Relaxed structures from a DFT study of these cases:
- tetrakis(dimethylamido)hafnium adsorbed on a full inhibitor layer of (dimethylamino)trimethylsilane (bound by SiMe3(NMe2) → SiC5H14N* + ½ H2; 2.0 per nm²) on bare W(110)
- the reaction Hf(NMe2)4 → C8H23HfN4* + H* (by C-H scission; Hf(NMe2)4 = tetrakis(dimethylamido)hafnium) at a full inhibitor layer of (dimethylamino)trimethylsilane (bound by SiMe3(NMe2) → SiC5H14N* + ½ H2; 2.0 per nm²) on bare W(110)
- the reaction Hf(NMe2)4 → Hf(NMe2)3* + NMe2* (Hf(NMe2)4 = tetrakis(dimethylamido)hafnium) at a full inhibitor layer of (dimethylamino)trimethylsilane (bound by SiMe3(NMe2) → SiC5H14N* + ½ H2; 2.0 per nm²) on bare W(110)
- the reaction [C5H14NSi]* + Hf(NMe2)4 → NMe2* + [C5H14NSi]Hf(NMe2)3* (Hf(NMe2)4 = tetrakis(dimethylamido)hafnium) at a full inhibitor layer of (dimethylamino)trimethylsilane (bound by SiMe3(NMe2) → SiC5H14N* + ½ H2; 2.0 per nm²) on bare W(110)
- tetrakis(dimethylamido)hafnium adsorbed on a full inhibitor layer of (dimethylamino)trimethylsilane (bound by SiMe3(NMe2) → SiC5H14N* + ½ H2; 2.0 per nm²), less one molecule per cell, on bare W(110)
- the reaction Hf(NMe2)4 → C8H23HfN4* + H* (by C-H scission; Hf(NMe2)4 = tetrakis(dimethylamido)hafnium) at a full inhibitor layer of (dimethylamino)trimethylsilane (bound by SiMe3(NMe2) → SiC5H14N* + ½ H2; 2.0 per nm²), less one molecule per cell, on bare W(110)

They can include metastable forms and reference structures, such as a clean host or a free molecule. Learned potentials proposed many of the starting structures, and made any amorphous part.

A slab (C10H28N2Si2W84), relaxed in r2SCAN+rVV10 with the first 42 atoms held:
126
Lattice="12.9382 0 0 -5.9863 11.47 0 0 0 25" pbc="T T F"
W 3.862 0.273 6
W 11.586 0.819 6
W 6.373 1.365 6
W 1.159 1.912 6
W 8.883 2.458 6
W 3.669 3.004 6
W -1.545 3.55 6
W 6.179 4.096 6
W 0.965 4.643 6
W 8.69 5.189 6
W 3.476 5.735 6
W -1.738 6.281 6
W 5.986 6.827 6
W 0.772 7.374 6
W 8.497 7.92 6
W 3.283 8.466 6
W -1.931 9.012 6
W 5.793 9.558 6
W 0.579 10.104 6
W -4.635 10.651 6
W 3.09 11.197 6
W 0 0 8.235
W 7.724 0.546 8.235
W 2.51 1.092 8.235
W 10.235 1.639 8.235
W 5.021 2.185 8.235
W -0.193 2.731 8.235
W 7.531 3.277 8.235
W 2.317 3.823 8.235
W 10.042 4.37 8.235
W 4.828 4.916 8.235
W -0.386 5.462 8.235
W 7.338 6.008 8.235
W 2.124 6.554 8.235
W -3.09 7.101 8.235
W 4.635 7.647 8.235
W -0.579 8.193 8.235
W 7.145 8.739 8.235
W 1.931 9.285 8.235
W -3.283 9.832 8.235
W 4.441 10.378 8.235
W -0.772 10.924 8.235
W 5.805 9.551 10.448
W 3.866 0.271 10.473
W 11.582 0.817 10.474
W 6.368 1.377 10.459
W 1.163 1.913 10.472
W 8.883 2.459 10.487
W 3.67 3.001 10.469
W -1.539 3.551 10.467
W 6.184 4.112 10.477
W 0.96 4.643 10.47
W 8.687 5.184 10.488
W 3.471 5.729 10.468
W -1.746 6.268 10.473
W 5.981 6.828 10.47
W 0.777 7.384 10.482
W 8.489 7.907 10.478
W 3.28 8.468 10.479
W -1.932 9.015 10.467
W 0.584 10.107 10.487
W -4.632 10.658 10.469
W 3.075 11.183 10.474
W 0.029 0.018 12.626
W 2.52 1.096 12.647
W 10.267 1.634 12.625
W 5.053 2.176 12.616
W -0.199 2.725 12.637
W 2.314 3.811 12.635
W 4.804 4.91 12.615
W -0.4 5.441 12.63
W 2.119 6.533 12.622
W -3.102 7.092 12.62
W 4.595 7.662 12.604
W -0.601 8.184 12.62
W 7.131 8.769 12.607
W -3.281 9.833 12.625
W 4.433 10.352 12.621
W -0.76 10.924 12.626
W 7.756 0.507 12.663
W 7.551 3.256 12.662
W 9.999 4.375 12.731
W 7.306 6.058 12.744
W 1.88 9.225 12.809
C 9.378 0.269 14.314
H 4.149 10.875 14.53
C 8.93 3.775 14.638
H 7.889 3.301 14.706
H 9.94 1.101 14.81
H 5.099 5.846 15.149
N 7.201 6.093 15.132
H 9.524 3.025 15.175
H -2.729 7.223 15.183
N 1.896 9.33 15.188
H 6.218 7.953 15.323
H 7.986 8.064 15.309
H 5.754 0.35 15.422
H 6.006 4.341 15.38
H 2.745 7.414 15.446
H 3.922 8.733 15.449
H -0.227 9.465 15.36
H 0.443 7.833 15.513
C 5.985 5.402 15.629
Si 2.19 11.08 15.623
Si 8.691 5.249 15.744
C 7.141 7.474 15.668
C 2.926 8.438 15.785
C 0.6 8.885 15.77
H -1.91 5.924 16.025
C -2.856 6.472 15.973
C 6.603 0.505 16.087
H 6.808 1.579 16.084
H 5.883 5.521 16.715
H 7.14 7.468 16.768
H -2.998 7.009 16.917
H 2.88 8.469 16.88
H 0.613 8.983 16.865
H 6.324 0.217 17.107
H 4.195 10.708 17.109
C 3.193 11.127 17.215
H 9.29 0.706 17.508
H 7.596 3.81 17.498
C 8.336 4.612 17.481
H 9.267 4.209 17.892
H 2.69 10.616 18.04
H 8.001 5.399 18.162

A slab (C10H28N2Si2W84), relaxed in r2SCAN+rVV10 with the first 42 atoms held:
126
Lattice="12.9382 0 0 -5.9863 11.47 0 0 0 25" pbc="T T F"
W 3.862 0.273 6
W 11.586 0.819 6
W 6.373 1.365 6
W 1.159 1.912 6
W 8.883 2.458 6
W 3.669 3.004 6
W -1.545 3.55 6
W 6.179 4.096 6
W 0.965 4.643 6
W 8.69 5.189 6
W 3.476 5.735 6
W -1.738 6.281 6
W 5.986 6.827 6
W 0.772 7.374 6
W 8.497 7.92 6
W 3.283 8.466 6
W -1.931 9.012 6
W 5.793 9.558 6
W 0.579 10.104 6
W -4.635 10.651 6
W 3.09 11.197 6
W 0 0 8.235
W 7.724 0.546 8.235
W 2.51 1.092 8.235
W 10.235 1.639 8.235
W 5.021 2.185 8.235
W -0.193 2.731 8.235
W 7.531 3.277 8.235
W 2.317 3.823 8.235
W 10.042 4.37 8.235
W 4.828 4.916 8.235
W -0.386 5.462 8.235
W 7.338 6.008 8.235
W 2.124 6.554 8.235
W -3.09 7.101 8.235
W 4.635 7.647 8.235
W -0.579 8.193 8.235
W 7.145 8.739 8.235
W 1.931 9.285 8.235
W -3.283 9.832 8.235
W 4.441 10.378 8.235
W -0.772 10.924 8.235
W 3.859 0.27 10.47
W 11.576 0.814 10.477
W 6.362 1.371 10.451
W 1.158 1.912 10.473
W 8.882 2.457 10.48
W 3.666 3.004 10.471
W -1.535 3.546 10.461
W 6.183 4.109 10.479
W 0.965 4.646 10.469
W 8.685 5.191 10.482
W 3.477 5.731 10.472
W -1.738 6.276 10.474
W 5.981 6.834 10.465
W 0.784 7.387 10.483
W 8.491 7.916 10.481
W 3.284 8.471 10.482
W -1.932 9.013 10.467
W 5.804 9.551 10.454
W 0.583 10.11 10.483
W -4.638 10.657 10.473
W 3.076 11.186 10.482
W 0.014 0.013 12.631
W 2.508 1.099 12.643
W 5.026 2.184 12.617
W -0.208 2.724 12.628
W 2.306 3.816 12.636
W 4.807 4.904 12.637
W -0.397 5.466 12.641
W 2.13 6.543 12.624
W -3.066 7.15 12.641
W 4.644 7.636 12.617
W -0.597 8.195 12.624
W 7.151 8.735 12.625
W -3.285 9.841 12.633
W 4.437 10.356 12.627
W -0.769 10.93 12.619
W 7.746 0.536 12.662
W 10.238 1.661 12.653
W 7.496 3.251 12.65
W 10.04 4.385 12.659
W 7.374 6 12.695
W 1.888 9.235 12.805
C 9.366 0.274 14.321
C 8.274 4.637 14.327
H 4.147 10.893 14.545
H 7.786 3.638 14.638
H 9.39 4.421 14.571
H 9.895 1.141 14.81
H 4.772 5.833 15.223
N 1.822 9.346 15.167
H 5.919 8.125 15.25
H -0.301 9.559 15.293
H 5.736 0.378 15.413
H 0.307 7.903 15.449
H 2.585 7.399 15.451
H -3.521 7.615 15.464
H 3.811 8.669 15.478
Si 2.165 11.085 15.62
C 0.496 8.947 15.715
C 2.8 8.417 15.789
H 6.822 1.627 15.963
Si 8.06 5.581 15.993
H -2.525 6.274 16.03
C 6.6 0.561 16.052
H 5.482 4.552 16.221
C 5.313 5.629 16.172
N 6.553 6.366 16.242
C -3.477 6.789 16.183
C 6.366 7.794 16.21
H 7.312 8.323 16.324
H 0.486 9.037 16.81
H 2.727 8.452 16.882
H 4.638 5.913 16.991
H 5.693 8.11 17.019
H 6.333 0.35 17.093
H 9.133 3.624 17.081
H 4.148 10.659 17.121
H -3.473 7.217 17.19
C 3.149 11.088 17.22
H 7.379 3.537 17.267
C 8.234 4.218 17.27
H 9.253 0.659 17.534
H 2.628 10.568 18.028
H 8.312 4.643 18.273

A slab (C18H52HfN6Si2W84), relaxed in r2SCAN+rVV10 with the first 42 atoms held:
163
Lattice="12.9382 0 0 -5.9863 11.47 0 0 0 27.5" pbc="T T F"
W 3.862 0.273 6
W 11.586 0.819 6
W 6.373 1.365 6
W 1.159 1.912 6
W 8.883 2.458 6
W 3.669 3.004 6
W -1.545 3.55 6
W 6.179 4.096 6
W 0.965 4.643 6
W 8.69 5.189 6
W 3.476 5.735 6
W -1.738 6.281 6
W 5.986 6.827 6
W 0.772 7.374 6
W 8.497 7.92 6
W 3.283 8.466 6
W -1.931 9.012 6
W 5.793 9.558 6
W 0.579 10.104 6
W -4.635 10.651 6
W 3.09 11.197 6
W 0 0 8.235
W 7.724 0.546 8.235
W 2.51 1.092 8.235
W 10.235 1.639 8.235
W 5.021 2.185 8.235
W -0.193 2.731 8.235
W 7.531 3.277 8.235
W 2.317 3.823 8.235
W 10.042 4.37 8.235
W 4.828 4.916 8.235
W -0.386 5.462 8.235
W 7.338 6.008 8.235
W 2.124 6.554 8.235
W -3.09 7.101 8.235
W 4.635 7.647 8.235
W -0.579 8.193 8.235
W 7.145 8.739 8.235
W 1.931 9.285 8.235
W -3.283 9.832 8.235
W 4.441 10.378 8.235
W -0.772 10.924 8.235
W 6.364 1.383 10.443
W 3.871 0.259 10.458
W 11.575 0.839 10.471
W 1.16 1.914 10.507
W 8.882 2.468 10.476
W 3.66 2.994 10.469
W -1.538 3.55 10.472
W 6.188 4.118 10.47
W 0.949 4.616 10.498
W 8.688 5.191 10.485
W 3.459 5.714 10.478
W -1.747 6.267 10.473
W 5.975 6.833 10.461
W 0.783 7.376 10.486
W 8.495 7.919 10.479
W 3.275 8.466 10.482
W -1.929 9.004 10.453
W 5.803 9.563 10.452
W 0.589 10.101 10.484
W -4.632 10.667 10.479
W 3.071 11.185 10.457
W 7.758 0.513 12.634
W 2.632 1.07 12.648
W 10.233 1.652 12.584
W 5.088 2.17 12.598
W 4.835 4.918 12.585
W -0.407 5.456 12.613
W 2.119 6.545 12.618
W -3.101 7.124 12.614
W 4.588 7.636 12.612
W -0.596 8.196 12.611
W 7.12 8.719 12.586
W 4.394 10.34 12.631
W -0.711 10.912 12.586
W 0.045 0.021 12.735
W 7.547 3.27 12.651
W 9.989 4.394 12.709
W 7.314 6.067 12.742
W -3.297 9.845 12.662
W -0.233 2.723 12.82
W 2.365 3.758 12.825
W 1.875 9.215 12.835
H 5.978 10.152 13.628
C 9.282 0.314 14.278
H 4.046 10.909 14.496
N -3.632 11.197 14.497
C 8.917 3.872 14.633
H 9.858 1.177 14.685
H 7.814 3.571 14.689
C -5.066 11.034 14.768
H 4.742 3.359 14.956
Hf 1.599 1.914 15.149
N -0.386 2.697 15.137
N 2.657 3.801 15.116
H -2.679 7.401 15.067
H 9.38 3.056 15.192
H -0.009 4.78 15.169
H 1.699 5.671 15.185
H 5.236 5.853 15.2
N 7.298 6.205 15.18
H 8.063 8.161 15.224
H 7.649 10.059 15.21
H -1.694 10.843 15.212
H 5.869 0.697 15.325
H 6.291 8.048 15.306
N 1.933 9.437 15.265
H -0.181 9.435 15.424
H 11.644 0.818 15.529
H 2.957 7.616 15.455
H 0.586 0.196 15.648
C 3.894 3.19 15.637
H 6.22 4.442 15.609
H 3.394 5.697 15.639
C 7.231 7.598 15.648
H 0.581 7.862 15.643
H 4 9.02 15.556
C -2.715 10.765 15.582
H 3.833 2.087 15.71
C 2.474 5.118 15.723
Si 8.814 5.384 15.718
C 6.128 5.516 15.744
Si 2.181 11.194 15.663
C -0.523 4.017 15.755
H -1.582 4.281 15.788
H -2.907 9.717 15.837
C -2.817 6.714 15.915
C 3.029 8.625 15.854
C 0.676 8.928 15.865
C 11.704 1.817 15.955
H 10.692 2.228 16.036
C 6.619 0.662 16.113
H -1.834 6.29 16.121
H 6.932 1.696 16.299
H -2.815 11.378 16.485
H 4.128 3.548 16.644
H 7.269 7.657 16.747
H -0.135 4.025 16.787
H 2.192 5.072 16.785
H 6.008 5.736 16.814
H -3.106 7.32 16.783
H 2.958 8.602 16.949
H 6.188 0.27 17.04
H -0.838 1.751 16.976
H 0.675 9.068 16.956
H 4.191 10.883 17.175
N 1.674 1.606 17.284
C 3.181 11.29 17.259
H -5.049 11.084 17.426
H 9.258 0.874 17.542
C 8.579 4.773 17.49
H 7.852 3.962 17.567
H 2.363 3.541 17.78
H 9.538 4.386 17.852
C 1.262 0.445 18.053
H 2.679 10.781 18.087
H 8.278 5.568 18.178
C 2.089 2.602 18.252
H 2.083 0.069 18.688
H 0.433 0.686 18.74
H 2.955 2.265 18.849
H 1.284 2.824 18.973
